Relaxed surfaces of K2PdCl6 (Fm-3m)

Miller indices refer to the conventional cell with roughly a = 9.6 Å. A slab's termination, or an adsorbate's site, needn't be the most stable one. Unless it was free, the lattice is the bulk crystal's, which may come from another functional.

A (111) slab (18 Cl, 6 K and 3 Pd atoms), relaxed in r2SCAN+rVV10:
27
Lattice="6.781 0 0 -3.3905 5.8726 0 0 0 29.4017" pbc="T T F"
Cl 0 1.905 7.784
Cl -1.74 4.92 7.784
Cl 1.74 4.92 7.784
K 3.391 1.958 7.98
Pd 0 0 9.107
Cl 1.631 0.942 10.476
Cl 5.15 0.942 10.476
K 0 3.915 10.513
Cl 3.391 3.989 10.476
K 0 0 13.311
Cl -1.64 2.968 13.358
Cl 1.64 2.968 13.358
Cl 0 5.809 13.358
Pd 0 3.915 14.701
Cl 0 2.022 16.044
Cl -1.64 4.862 16.044
Cl 1.64 4.862 16.044
K 3.391 1.958 16.09
Cl 1.76 1.016 18.925
Cl 5.022 1.016 18.925
Cl 3.391 3.841 18.925
K 0 3.915 18.889
Pd 3.391 1.958 20.295
K 0 0 21.422
Cl 3.391 0.052 21.618
Cl 1.74 2.91 21.618
Cl 5.041 2.91 21.618

A (331) slab (30 Cl, 10 K and 5 Pd atoms), relaxed in r2SCAN+rVV10:
45
Lattice="6.781 0 0 3.3905 14.7789 0 0 0 27.5281" pbc="T T F"
Cl 5.058 14.417 7.781
Cl 8.504 14.417 7.781
Cl 6.781 2.272 8.822
K 3.391 2.235 8.959
Pd 6.781 0.006 9.339
Cl 1.742 5.101 9.936
Cl 5.039 5.101 9.936
Cl 3.391 12.523 9.905
K 6.781 12.718 9.976
Cl 1.625 0.399 10.975
Cl 5.156 0.399 10.975
Cl 3.391 7.74 11.049
K 6.781 7.62 11.231
Pd 3.391 5.465 11.526
K 6.781 3.121 12.068
Cl 3.391 3.202 12.052
Cl 5.154 10.5 12.151
Cl 8.408 10.5 12.151
Cl 1.761 5.796 13.158
Cl 5.02 5.796 13.158
Cl 6.781 13.145 13.214
K 3.391 13.249 13.183
Pd 6.781 10.89 13.764
K 3.391 8.531 14.345
Cl 6.781 8.635 14.314
Cl 1.629 1.205 14.37
Cl 5.152 1.205 14.37
Cl 5.154 11.28 15.377
Cl 8.408 11.28 15.377
Cl 6.781 3.798 15.476
K 3.391 3.88 15.46
Pd 6.781 1.535 16.002
K 6.781 14.159 16.297
Cl 3.391 14.04 16.479
Cl 1.765 6.601 16.553
Cl 5.016 6.601 16.553
Cl 1.648 1.9 17.592
Cl 5.133 1.9 17.592
K 6.781 9.061 17.552
Cl 3.391 9.257 17.623
Pd 3.391 6.995 18.189
K 6.781 4.765 18.569
Cl 3.391 4.728 18.707
Cl 1.723 7.362 19.747
Cl 5.058 7.362 19.747

A (110) slab (24 Cl, 8 K and 4 Pd atoms), relaxed in r2SCAN+rVV10:
36
Lattice="6.781 0 0 0 9.5898 0 0 0 28.9862" pbc="T T F"
Cl 1.667 0 7.788
Cl 5.114 0 7.788
Pd 0 0 9.389
Cl 0 2.327 9.408
Cl 0 7.263 9.408
K 3.391 2.181 9.537
K 3.391 7.409 9.537
Cl 1.622 0 11.075
Cl 5.159 0 11.075
Cl 1.765 4.795 11.093
Cl 5.016 4.795 11.093
K 0 2.395 12.77
Cl 3.391 2.474 12.783
Pd 3.391 4.795 12.754
Cl 3.391 7.116 12.783
K 0 7.194 12.77
Cl 1.75 4.795 14.397
Cl 5.031 4.795 14.397
Cl 1.641 0 14.589
Cl 5.14 0 14.589
Pd 0 0 16.232
Cl 0 2.321 16.204
K 3.391 2.399 16.216
K 3.391 7.19 16.216
Cl 0 7.269 16.204
Cl 1.625 0 17.893
Cl 5.156 0 17.893
Cl 1.768 4.795 17.911
Cl 5.013 4.795 17.911
K 0 2.614 19.45
K 0 6.976 19.45
Cl 3.391 2.468 19.578
Pd 3.391 4.795 19.597
Cl 3.391 7.122 19.578
Cl 1.724 4.795 21.198
Cl 5.058 4.795 21.198

A (100) slab (18 Cl, 6 K and 3 Pd atoms), relaxed in r2SCAN+rVV10:
27
Lattice="6.781 0 0 0 6.781 0 0 0 29.9448" pbc="T T F"
Cl 3.391 3.391 7.771
K 3.391 0 8.214
Pd 3.391 3.391 10.112
Cl 1.743 1.751 10.153
Cl 5.038 1.751 10.153
Cl 1.743 5.03 10.153
Cl 5.038 5.03 10.153
Cl 3.391 3.391 12.434
K 0 3.391 12.526
K 3.391 0 12.584
Cl 0 0 12.651
Pd 0 0 14.972
Cl 1.641 1.644 14.972
Cl 5.141 1.644 14.972
Cl 1.641 5.137 14.972
Cl 5.141 5.137 14.972
Cl 0 0 17.294
K 3.391 0 17.36
K 0 3.391 17.419
Cl 3.391 3.391 17.511
Cl 1.743 1.751 19.791
Cl 5.038 1.751 19.791
Pd 3.391 3.391 19.833
Cl 1.743 5.03 19.791
Cl 5.038 5.03 19.791
K 3.391 0 21.731
Cl 3.391 3.391 22.174

A (111) slab (24 Cl, 8 K and 4 Pd atoms), relaxed in r2SCAN+rVV10 with the first 10 atoms held:
36
Lattice="6.781 0 0 -3.3905 5.8726 0 0 0 34.9384" pbc="T T F"
Pd 0 3.915 14.701
Cl 0 2.036 16.03
Cl -1.627 4.855 16.03
Cl 1.627 4.855 16.03
K 3.391 1.958 16.085
Cl 1.763 1.018 18.909
Cl 5.018 1.018 18.909
Cl 3.391 3.837 18.909
K 0 3.915 18.853
Pd 3.391 1.958 20.238
Cl 0 1.906 7.78
Cl -1.74 4.92 7.78
Cl 1.74 4.92 7.78
K 3.391 1.958 7.976
Pd 0 0 9.103
Cl 1.631 0.942 10.472
Cl 5.15 0.942 10.472
K 0 3.915 10.51
Cl 3.391 3.989 10.472
K 0 0 13.304
Cl -1.64 2.968 13.354
Cl 1.64 2.968 13.354
Cl 0 5.809 13.354
K 0 0 21.634
Cl 3.391 0.064 21.584
Cl 1.75 2.904 21.584
Cl 5.031 2.904 21.584
K 3.391 1.958 24.429
Cl 0 1.883 24.466
Cl -1.759 4.931 24.466
Cl 1.759 4.931 24.466
Pd 0 0 25.835
K 0 3.915 26.963
Cl 1.651 0.953 27.158
Cl 5.13 0.953 27.158
Cl 3.391 3.967 27.158
